Relaxed point defects in PbCaIn2S7SeNa4 (Pm)

Each is one defect in a periodic cell, named by the atoms that it adds and removes. Nearby atoms may have rearranged, and its site needn't be the most stable one. Unless it was free, the lattice is the bulk crystal's, which may come from another functional.

One In vacancy (Ca4In7Na16Pb4S28Se4), relaxed in r2SCAN:
63
Lattice="6.7697 -7.829 -0.0038 13.5393 0 -0.0076 11.2287 -15.658 13.409" pbc="T T T"
Pb 6.796 -7.829 0.037
Pb 6.774 -3.907 0.016
Pb 13.544 -3.92 0.013
S 15.706 -7.828 1.547
S 9.002 -7.828 1.565
S 8.964 -3.918 1.557
S 15.733 -3.91 1.554
Se 12.403 -9.768 1.704
Se 19.199 -9.796 1.694
Se 5.66 -5.861 1.701
Se 12.403 -5.888 1.705
Na 14.748 -9.803 3.326
Na 14.748 -5.854 3.326
Na 8.031 -9.696 3.404
Na 17.874 -7.829 3.42
Na 8.03 -5.961 3.404
Na 11.16 -11.765 3.473
Na 17.928 -11.721 3.471
Na 11.129 -7.828 3.603
S 6.508 -7.828 5.144
S 23.605 -13.74 5.267
S 13.688 -11.921 5.269
S 20.458 -11.564 5.266
S 16.836 -9.747 5.273
S 17.078 -13.612 5.39
S 10.308 -9.876 5.389
S 13.451 -7.828 5.484
In 19.307 -13.399 6.542
In 12.537 -10.086 6.544
In 12.369 -13.847 6.631
In 9.16 -11.768 6.645
In 15.929 -11.719 6.644
In 19.14 -9.637 6.628
In 22.502 -15.658 6.77
S 15.633 -15.655 7.611
S 24.704 -15.656 8.171
S 21.362 -13.6 8.17
S 11.333 -11.808 8.164
S 18.105 -11.675 8.162
S 14.592 -9.885 8.175
S 14.584 -17.352 8.273
S 14.582 -13.957 8.272
Na 27.038 -19.601 10.137
Na 20.27 -19.543 10.14
Na 16.817 -17.681 10.128
Na 23.652 -17.621 10.101
Na 20.494 -15.657 10.131
Na 10.113 -13.693 10.109
Na 16.818 -13.632 10.127
Na 13.388 -15.656 10.201
S 25.856 -21.567 11.761
S 19.086 -21.511 11.819
S 15.829 -19.582 11.82
S 22.599 -19.561 11.816
S 19.087 -17.576 11.764
S 25.856 -17.632 11.816
S 15.843 -15.657 11.793
S 22.64 -15.657 11.839
Ca 21.365 -21.526 13.366
Ca 28.127 -21.532 13.37
Ca 14.596 -17.617 13.37
Ca 21.357 -17.611 13.374
Pb 17.994 -15.657 13.391
